Relaxed structures from a DFT study of interstitial Ni at the threading screw (c-type) dislocation in GaN (P63mc)

They can include metastable forms and reference structures, such as a clean host or a free molecule. Learned potentials proposed many of the starting structures, and made any amorphous part.

The defect in the dipole's cell (Ga336N336Ni, charge +2), relaxed in r2SCAN:
673
Lattice="17.5781 -19.2567 2.5678 20.6375 19.2567 -2.5087 0 0 10.3674" pbc="T T T"
N 15.378 13.295 -1.358
N 16.967 10.534 -1.325
N 23.313 10.561 -1.317
N 24.894 13.33 -1.305
N 20.14 10.549 -1.243
N 18.545 13.31 -1.176
N 21.721 13.323 -1.163
N 23.292 16.093 -0.995
Ga 13.752 8.687 -0.899
Ga 26.522 8.736 -0.92
N 20.116 16.081 -0.941
Ga 15.349 11.439 -0.775
Ga 15.347 5.946 -0.651
Ga 24.925 5.988 -0.712
Ga 16.945 8.698 -0.674
Ga 23.331 8.728 -0.685
Ga 24.925 11.48 -0.749
Ga 20.139 8.714 -0.6
Ga 18.54 11.453 -0.609
Ga 21.733 11.469 -0.602
Ga 18.543 5.963 -0.507
Ga 21.737 5.975 -0.523
Ga 16.941 14.196 -0.546
Ga 20.132 14.208 -0.454
Ga 23.324 14.222 -0.516
Ga 23.335 3.24 -0.358
N 4.256 3.239 -0.253
Ga 16.952 3.214 -0.322
Ga 20.142 3.228 -0.275
Ga 18.527 16.95 -0.225
Ga 21.711 16.963 -0.224
Ga 12.196 0.463 0.02
Ga 15.376 0.469 -0.004
Ga 18.546 0.473 0.016
Ga 21.686 0.486 0.04
N 32.838 3.235 -0.023
Ga 24.759 0.507 0.085
N 7.502 3.228 0.059
N 9.266 0.389 0.232
Ga 2.643 2.287 0.228
Ga 16.995 -2.284 0.329
Ga 23.336 -2.295 0.432
Ga 5.835 2.284 0.351
Ga 34.486 2.276 0.376
N 31.243 5.972 0.431
Ga 13.82 -2.281 0.479
N 9.058 5.945 0.511
N 28.204 -3.218 0.576
Ga 31.301 2.293 0.639
N 29.585 3.181 0.565
N 10.623 8.698 0.716
N 29.657 8.736 0.697
Ga 24.932 -5.099 0.839
N 8.946 -3.141 0.764
Ga 26.457 -2.431 0.769
N 10.746 3.211 0.811
Ga 32.892 5.044 0.82
N 29.786 -5.967 0.86
N 7.428 -5.92 0.901
Ga 12.241 -5.017 0.897
Ga 10.632 -2.24 0.93
Ga 9.057 2.382 0.873
Ga 7.398 5.025 0.878
N 28.064 5.967 0.862
N 12.226 5.942 0.981
N 26.486 8.732 1.035
Ga 10.651 -7.76 1.12
Ga 26.559 -7.819 1.115
N 13.795 8.695 1.057
N 31.368 -3.187 1.207
Ga 29.714 5.042 1.231
N 24.908 5.946 1.24
Ga 8.987 7.767 1.165
N 15.388 11.441 1.178
N 24.898 11.497 1.206
Ga 28.129 -5.07 1.254
Ga 9.061 -4.978 1.348
N 5.813 -3.162 1.305
N 26.53 3.139 1.273
N 15.376 5.92 1.306
N 16.966 8.687 1.28
N 23.316 8.718 1.269
N 18.553 11.462 1.344
N 13.804 3.137 1.442
Ga 10.587 5.018 1.398
N 18.557 5.932 1.448
N 21.737 5.941 1.432
N 20.142 8.703 1.353
N 21.725 11.478 1.351
N 16.971 14.219 1.407
N 23.306 14.252 1.438
Ga 7.477 -7.762 1.475
Ga 29.739 -7.816 1.483
N 34.516 -3.178 1.548
Ga 28.118 7.813 1.5
N 20.135 14.234 1.5
N 16.976 3.166 1.635
N 23.345 3.171 1.6
Ga 12.166 7.778 1.553
Ga 31.332 -5.071 1.734
Ga 29.691 -2.386 1.656
N 7.164 -0.37 1.655
N 29.593 -0.376 1.675
N 20.16 3.176 1.682
Ga 26.541 5.055 1.743
Ga 13.759 10.525 1.674
Ga 26.524 10.572 1.69
N 18.542 16.989 1.728
N 21.711 17 1.73
Ga 5.876 -5.027 1.771
N 4.168 -0.391 1.8
N 28.238 0.258 1.814
Ga 28.17 2.28 1.771
Ga 24.935 7.811 1.816
Ga 7.397 -2.251 1.879
N 1.029 -0.412 1.852
N 32.898 -0.405 1.896
N 36.078 -0.418 1.929
Ga 13.755 5.024 1.875
Ga 15.35 7.777 1.851
Ga 16.954 10.522 1.906
Ga 23.336 10.56 1.912
Ga 15.372 13.246 1.875
Ga 24.93 13.32 1.923
N 12.249 0.291 1.975
N 15.411 0.396 1.951
N 18.582 0.419 1.971
N 21.762 0.423 1.997
N 24.954 0.402 2.029
Ga 18.548 7.789 1.999
Ga 21.742 7.803 1.989
Ga 20.144 10.543 1.988
Ga 12.23 2.219 2.055
Ga 16.952 5.041 2.102
Ga 23.342 5.058 2.062
Ga 18.548 13.28 2.054
Ga 21.737 13.3 2.066
N 18.62 -16.023 2.245
Ga 4.252 -2.279 2.181
Ga 32.911 -2.321 2.201
N 2.625 2.35 2.184
Ga 20.147 5.052 2.16
Ga 23.326 16.056 2.232
N 15.413 -16.023 2.295
N 17.012 -2.336 2.283
N 20.199 -2.328 2.282
Ga 8.805 0.341 2.306
Ga 15.38 2.288 2.321
Ga 24.939 2.315 2.275
N 34.451 2.337 2.335
N 5.811 2.38 2.3
Ga 20.135 16.037 2.287
N 13.834 -2.359 2.43
N 23.396 -2.331 2.391
Ga 18.561 2.302 2.403
Ga 21.748 2.311 2.404
N 17.011 -13.287 2.492
N 20.218 -13.288 2.509
N 18.61 -5.073 2.493
N 13.804 -13.281 2.629
N 18.612 -10.551 2.603
N 17.012 -7.813 2.627
N 20.212 -7.813 2.626
N 15.417 -5.078 2.581
N 21.804 -5.072 2.561
Ga 2.611 0.461 2.586
Ga 5.722 0.474 2.58
N 31.242 2.384 2.616
N 23.431 -13.294 2.696
N 21.817 -10.556 2.692
N 15.41 -10.548 2.669
N 26.599 -2.404 2.71
Ga 16.994 -0.453 2.707
Ga 20.16 -0.449 2.722
Ga 34.514 0.443 2.698
Ga 31.4 0.505 2.694
Ga 37.673 0.453 2.668
Ga 17.032 -16.972 2.797
N 13.815 -7.811 2.781
N 23.408 -7.82 2.779
N 12.23 -5.088 2.849
N 24.991 -5.082 2.793
Ga 13.841 -0.458 2.753
Ga 26.478 -0.522 2.846
Ga 23.325 -0.445 2.782
N 8.97 2.269 2.829
N 7.427 5.059 2.831
N 32.856 5.078 2.775
N 25.019 -10.559 2.932
N 12.207 -10.53 2.883
N 10.676 -2.421 2.889
Ga 18.6 -3.206 2.99
Ga 21.773 -3.205 3.046
Ga 4.21 3.211 2.974
Ga 15.431 -14.218 3.11
Ga 18.615 -14.222 3.054
Ga 21.799 -14.225 3.148
N 10.609 -7.767 3.076
N 26.601 -7.81 3.071
Ga 15.436 -3.209 3.067
Ga 10.717 -0.535 3.103
N 9.034 7.765 3.123
Ga 17.02 -11.469 3.228
Ga 20.202 -11.474 3.242
Ga 17.02 -5.963 3.205
Ga 20.193 -5.963 3.198
N 28.192 -5.074 3.213
Ga 32.899 3.205 3.203
N 29.654 5.079 3.179
Ga 15.43 -8.716 3.332
Ga 18.609 -8.718 3.258
Ga 21.787 -8.725 3.338
Ga 23.363 -5.975 3.349
N 9.007 -4.988 3.308
Ga 24.935 -3.222 3.274
Ga 7.383 3.176 3.272
Ga 13.836 -11.457 3.366
Ga 23.385 -11.479 3.413
N 7.431 -7.751 3.431
N 29.784 -7.805 3.439
Ga 13.85 -5.969 3.375
Ga 12.299 -3.238 3.357
N 10.632 4.97 3.36
Ga 12.241 -8.692 3.549
N 12.206 7.752 3.511
N 28.073 7.809 3.457
Ga 10.656 -11.447 3.643
Ga 24.969 -8.73 3.565
N 29.892 -2.499 3.569
Ga 31.311 5.984 3.644
N 13.787 10.532 3.629
N 26.488 10.571 3.645
Ga 26.542 -5.98 3.66
Ga 10.653 -5.927 3.71
N 31.404 -5.088 3.688
N 5.842 -4.979 3.728
N 27.998 2.313 3.732
N 26.467 5.062 3.696
Ga 8.983 5.918 3.735
Ga 28.152 -3.273 3.824
N 7.428 -2.17 3.837
Ga 29.696 3.275 3.775
N 13.8 4.986 3.832
N 15.378 7.765 3.806
N 24.897 7.808 3.77
N 15.367 13.311 3.829
Ga 9.064 -8.684 3.873
Ga 28.148 -8.731 3.901
N 21.728 7.792 3.943
Ga 10.573 8.689 3.943
Ga 29.707 8.738 3.925
N 16.962 10.539 3.86
N 20.138 10.552 3.941
N 23.312 10.564 3.866
N 24.894 13.331 3.879
Ga 9.079 -3.162 3.969
N 12.247 2.176 4
Ga 10.568 3.133 4.003
N 23.312 5.033 4.017
N 18.554 7.781 3.952
N 18.542 13.313 4.009
N 21.72 13.324 4.021
Ga 29.744 -5.991 4.088
Ga 7.477 -5.925 4.128
N 4.253 -2.233 4.136
N 16.971 5.013 4.056
N 20.144 5.026 4.113
Ga 28.114 5.993 4.096
N 32.967 -2.288 4.152
Ga 29.808 -0.749 4.244
N 24.873 2.273 4.221
Ga 12.156 5.926 4.209
N 20.116 16.082 4.243
N 23.293 16.093 4.188
N 15.387 2.248 4.275
Ga 13.75 8.693 4.284
Ga 26.521 8.74 4.261
N 18.563 2.266 4.357
N 21.733 2.275 4.358
Ga 15.344 11.449 4.409
Ga 24.925 11.481 4.434
Ga 31.385 -3.327 4.478
Ga 5.898 -3.174 4.53
N 2.649 0.501 4.538
N 5.852 0.535 4.511
Ga 26.477 3.295 4.47
Ga 15.346 5.947 4.533
Ga 24.919 6.002 4.467
Ga 16.942 8.701 4.51
Ga 23.328 8.733 4.498
N 34.508 0.481 4.648
N 37.68 0.49 4.62
Ga 20.137 8.716 4.583
Ga 18.538 11.456 4.575
Ga 21.732 11.47 4.581
Ga 16.938 14.202 4.638
N 13.778 -0.507 4.708
N 16.977 -0.49 4.66
N 20.159 -0.484 4.674
N 23.324 -0.479 4.731
N 31.326 0.376 4.659
Ga 28.051 0.594 4.701
Ga 13.745 3.199 4.665
Ga 18.542 5.964 4.676
Ga 21.734 5.979 4.66
Ga 20.131 14.21 4.73
Ga 23.323 14.222 4.668
N 17.012 -16.92 4.753
Ga 34.533 -3.244 4.773
N 26.454 -0.444 4.798
Ga 23.325 3.247 4.835
N 18.597 -3.229 4.944
Ga 7.511 -0.402 4.894
N 4.256 3.239 4.931
Ga 16.952 3.214 4.862
Ga 20.141 3.228 4.91
N 18.609 -14.177 5.008
N 15.393 -3.229 5.022
N 21.801 -3.227 5.002
Ga 4.265 -0.45 5.034
Ga 18.53 16.953 4.958
Ga 21.712 16.963 4.959
N 15.41 -14.181 5.065
N 21.806 -14.168 5.101
Ga 1.069 -0.463 5.081
Ga 32.937 -0.518 5.108
N 10.468 -0.405 5.083
N 17.009 -11.443 5.181
N 20.21 -11.442 5.194
N 18.609 -8.706 5.211
N 17.004 -5.967 5.158
N 20.209 -5.969 5.151
N 25.012 -3.213 5.225
Ga 36.108 -0.479 5.154
Ga 12.198 0.463 5.203
Ga 15.381 0.469 5.179
Ga 18.559 0.473 5.197
Ga 21.726 0.487 5.216
Ga 24.884 0.519 5.204
N 7.502 3.228 5.243
N 32.84 3.223 5.161
N 13.809 -11.438 5.32
N 15.406 -8.702 5.285
N 21.813 -8.711 5.291
N 13.797 -5.956 5.329
N 23.413 -5.971 5.302
N 12.167 -3.201 5.319
N 23.414 -11.452 5.366
N 9.267 0.388 5.415
Ga 2.643 2.286 5.412
Ga 15.434 -16.055 5.522
Ga 18.613 -16.05 5.474
N 12.204 -8.686 5.504
N 25.017 -8.72 5.52
Ga 17.001 -2.283 5.513
Ga 20.181 -2.282 5.509
Ga 5.835 2.284 5.535
N 10.619 -11.435 5.595
N 26.619 -5.954 5.617
Ga 23.36 -2.271 5.62
Ga 34.484 2.268 5.561
N 31.283 6.037 5.601
Ga 17.022 -13.3 5.722
Ga 20.2 -13.3 5.738
N 10.591 -5.926 5.669
Ga 18.604 -5.038 5.724
Ga 13.822 -2.28 5.662
N 29.708 3.4 5.69
N 9.058 5.948 5.694
Ga 18.61 -10.547 5.834
N 9.022 -8.687 5.829
Ga 15.424 -5.034 5.811
Ga 21.785 -5.04 5.79
N 28.24 -3.15 5.776
Ga 31.286 2.317 5.834
Ga 13.847 -13.292 5.856
Ga 23.382 -13.308 5.923
Ga 21.793 -10.553 5.922
Ga 15.431 -10.541 5.9
N 28.197 -8.728 5.858
Ga 17.018 -7.791 5.858
Ga 20.2 -7.796 5.857
N 8.947 -3.141 5.947
Ga 26.548 -2.227 5.883
N 10.623 8.704 5.899
N 29.662 8.749 5.882
Ga 13.837 -7.78 6.011
Ga 23.383 -7.803 6.008
N 29.78 -5.948 6.044
Ga 24.966 -5.038 6.014
N 10.746 3.212 5.995
Ga 32.896 5.051 5.998
Ga 12.251 -10.523 6.108
N 7.429 -5.919 6.084
Ga 12.242 -5.016 6.08
Ga 10.633 -2.239 6.113
Ga 9.057 2.382 6.057
Ga 7.399 5.026 6.061
N 28.068 5.995 6.056
Ga 24.98 -10.564 6.161
N 12.226 5.944 6.165
N 13.794 8.701 6.24
N 26.48 8.745 6.217
Ga 10.652 -7.758 6.303
Ga 26.564 -7.796 6.3
Ga 8.989 7.77 6.348
Ga 28.141 -5.01 6.441
N 31.339 -3.142 6.428
N 26.478 3.221 6.402
Ga 29.772 5.169 6.435
N 24.896 5.972 6.423
N 15.383 11.454 6.362
N 24.895 11.502 6.389
Ga 9.062 -4.978 6.531
N 5.813 -3.162 6.488
N 28.774 0.751 6.521
N 15.375 5.922 6.489
N 16.964 8.692 6.463
N 20.14 8.706 6.537
N 23.31 8.727 6.452
N 18.55 11.465 6.528
N 21.722 11.482 6.535
N 13.804 3.138 6.625
Ga 10.587 5.019 6.582
N 18.555 5.934 6.631
N 21.735 5.943 6.616
N 16.969 14.228 6.591
N 23.305 14.254 6.622
Ga 7.477 -7.761 6.657
Ga 29.735 -7.801 6.666
N 34.516 -3.173 6.73
Ga 28.254 2.653 6.741
Ga 12.166 7.781 6.736
Ga 28.114 7.838 6.685
N 20.133 14.236 6.683
N 7.165 -0.37 6.838
N 16.975 3.167 6.819
N 23.351 3.171 6.795
Ga 31.317 -5.047 6.92
Ga 29.716 -2.204 6.866
N 20.159 3.179 6.866
Ga 26.519 5.096 6.942
Ga 13.757 10.531 6.856
Ga 26.522 10.58 6.875
N 18.546 16.993 6.912
N 21.713 17.001 6.914
Ga 5.876 -5.027 6.954
N 1.032 -0.412 7.035
N 4.169 -0.391 6.984
Ga 15.349 7.78 7.034
Ga 24.928 7.828 7.003
Ga 7.398 -2.251 7.062
N 32.917 -0.385 7.074
N 36.086 -0.416 7.111
N 29.659 -0.176 7.072
N 15.41 0.397 7.134
Ga 13.754 5.025 7.059
Ga 16.95 10.527 7.089
Ga 23.333 10.566 7.096
Ga 15.365 13.261 7.056
Ga 24.929 13.324 7.107
N 12.249 0.292 7.158
N 18.578 0.421 7.152
N 21.747 0.426 7.172
N 24.934 0.391 7.185
Ga 12.23 2.22 7.238
Ga 23.341 5.062 7.247
Ga 18.545 7.791 7.183
Ga 21.74 7.805 7.173
Ga 20.142 10.545 7.171
Ga 18.546 13.283 7.237
Ga 16.951 5.042 7.285
Ga 20.145 5.054 7.344
Ga 21.736 13.302 7.25
N 18.619 -16.024 7.429
Ga 4.253 -2.279 7.364
Ga 32.924 -2.296 7.383
N 2.625 2.349 7.367
Ga 24.962 2.313 7.448
Ga 23.327 16.057 7.416
N 15.411 -16.028 7.478
N 17.013 -2.334 7.467
N 20.199 -2.328 7.465
Ga 8.806 0.341 7.489
Ga 15.379 2.289 7.505
N 34.457 2.343 7.52
N 5.811 2.379 7.483
Ga 20.136 16.038 7.471
N 13.835 -2.358 7.614
N 23.393 -2.331 7.579
Ga 18.56 2.303 7.586
Ga 21.748 2.314 7.586
N 17.012 -13.289 7.675
N 20.219 -13.288 7.692
N 18.611 -5.073 7.677
N 21.806 -5.073 7.744
N 13.811 -13.28 7.811
N 18.614 -10.551 7.787
N 17.014 -7.812 7.81
N 20.213 -7.814 7.81
N 15.42 -5.075 7.764
Ga 2.613 0.461 7.769
Ga 5.723 0.473 7.763
N 31.252 2.4 7.793
N 23.432 -13.293 7.879
N 21.818 -10.555 7.875
N 15.413 -10.547 7.853
N 26.61 -2.359 7.857
Ga 13.84 -0.457 7.936
Ga 16.992 -0.452 7.889
Ga 20.15 -0.449 7.902
Ga 34.526 0.449 7.877
Ga 31.437 0.519 7.912
Ga 37.678 0.454 7.851
Ga 17.031 -16.974 7.98
N 13.821 -7.803 7.963
N 23.411 -7.817 7.961
N 12.232 -5.085 8.032
N 25 -5.08 7.965
Ga 23.29 -0.443 7.952
N 8.97 2.268 8.012
N 7.427 5.057 8.014
N 32.857 5.085 7.953
N 25.022 -10.554 8.116
N 12.222 -10.508 8.063
N 10.677 -2.419 8.073
Ga 18.616 -14.223 8.238
Ga 18.599 -3.206 8.173
Ga 21.77 -3.208 8.231
Ga 26.302 -0.533 8.167
Ga 4.21 3.209 8.158
Ga 15.433 -14.221 8.294
Ga 21.8 -14.225 8.331
N 10.612 -7.761 8.26
N 26.607 -7.794 8.256
Ga 15.437 -3.208 8.25
Ga 10.717 -0.534 8.287
Ni 28.481 0.585 8.332
N 9.034 7.761 8.306
Ga 17.022 -11.47 8.412
Ga 20.203 -11.474 8.425
Ga 18.61 -8.718 8.442
Ga 17.021 -5.962 8.388
Ga 20.194 -5.964 8.381
N 28.205 -5.023 8.4
Ga 24.946 -3.226 8.432
Ga 32.902 3.216 8.383
N 29.662 5.059 8.397
Ga 13.839 -11.454 8.549
Ga 15.432 -8.714 8.515
Ga 21.789 -8.724 8.52
Ga 23.368 -5.973 8.526
N 9.008 -4.986 8.491
Ga 12.299 -3.236 8.541
Ga 7.383 3.175 8.455
N 10.632 4.968 8.543
Ga 23.387 -11.476 8.596
N 29.783 -7.79 8.622
N 7.431 -7.746 8.615
Ga 13.853 -5.964 8.558
N 28.071 7.804 8.64
Ga 12.248 -8.679 8.733
Ga 24.974 -8.723 8.746
N 27.987 2.395 8.657
N 12.208 7.749 8.694
Ga 10.677 -11.408 8.828
Ga 26.556 -5.959 8.839
N 29.9 -2.287 8.847
Ga 31.316 5.976 8.846
N 13.792 10.524 8.812
N 26.487 10.568 8.83
Ga 10.654 -5.922 8.894
N 31.394 -5.054 8.868
N 5.841 -4.976 8.912
N 26.468 5.03 8.9
Ga 8.983 5.915 8.919
Ga 28.19 -3.204 8.992
N 7.428 -2.169 9.021
Ga 29.698 3.227 8.973
N 13.801 4.985 9.016
N 15.38 7.763 8.989
N 24.9 7.799 8.957
Ga 9.065 -8.674 9.057
Ga 28.151 -8.724 9.083
N 18.556 7.778 9.136
N 21.73 7.789 9.126
Ga 10.574 8.682 9.127
Ga 29.705 8.734 9.109
Ga 9.079 -3.16 9.152
N 12.247 2.176 9.184
Ga 10.568 3.132 9.186
N 16.972 5.012 9.239
N 23.315 5.026 9.2
Ga 29.744 -5.974 9.271
Ga 7.477 -5.921 9.312
N 32.984 -2.258 9.334
N 4.254 -2.232 9.32
N 20.145 5.025 9.297
Ga 28.111 5.984 9.278
N 24.898 2.239 9.415
Ga 12.157 5.924 9.393
N 15.387 2.248 9.458
N 18.563 2.265 9.541
N 21.735 2.271 9.54
Ga 31.385 -3.283 9.632
Ga 5.898 -3.172 9.713
N 2.651 0.501 9.722
N 5.853 0.536 9.695
Ga 26.534 3.237 9.671
N 16.969 -0.491 9.843
N 34.529 0.493 9.831
N 37.687 0.493 9.804
Ga 13.744 3.198 9.848
N 17.013 -16.919 9.937
Ga 29.906 -0.608 9.887
N 13.775 -0.507 9.892
N 20.134 -0.489 9.856
N 23.254 -0.5 9.905
N 31.419 0.494 9.865
Ga 34.536 -3.237 9.958
N 18.588 -3.232 10.127
N 26.177 -0.699 10.092
Ga 7.511 -0.401 10.078
N 15.412 -14.179 10.249
N 18.608 -14.178 10.191
N 15.388 -3.231 10.206
N 21.778 -3.241 10.186
Ga 4.266 -0.45 10.218
N 21.805 -14.17 10.284
N 17 -5.969 10.342
N 20.199 -5.976 10.334
Ga 1.073 -0.463 10.266
Ga 32.979 -0.509 10.304
Ga 36.119 -0.477 10.34
N 10.467 -0.405 10.267
N 17.008 -11.443 10.365
N 20.207 -11.446 10.377
N 18.605 -8.709 10.394
N 24.944 -3.311 10.389
Ga 27.716 0.243 10.374
N 23.412 -11.456 10.549
N 13.808 -11.436 10.503
N 15.404 -8.702 10.468
N 21.804 -8.723 10.473
N 13.795 -5.957 10.514
N 23.388 -6.004 10.481
N 12.165 -3.202 10.503
Ga 15.437 -16.052 10.706
Ga 18.614 -16.05 10.658
N 12.202 -8.689 10.689
N 25.011 -8.731 10.702
Ga 20.169 -2.286 10.694
N 10.617 -11.442 10.785
N 26.603 -5.982 10.798
Ga 17.022 -13.3 10.905
Ga 20.199 -13.302 10.922
N 10.589 -5.928 10.853
Ga 18.598 -5.041 10.908
Ga 13.847 -13.29 11.039
Ga 18.609 -10.549 11.018
N 9.02 -8.689 11.013
N 28.198 -8.736 11.04
Ga 17.016 -7.792 11.042
Ga 20.195 -7.801 11.041
Ga 21.774 -5.052 10.974
Ga 15.421 -5.035 10.996
Ga 23.381 -13.311 11.106
Ga 21.789 -10.561 11.105
Ga 15.43 -10.541 11.083
Ga 13.835 -7.782 11.196
Ga 23.372 -7.825 11.193
Ga 24.977 -10.573 11.344
Ga 12.25 -10.526 11.296
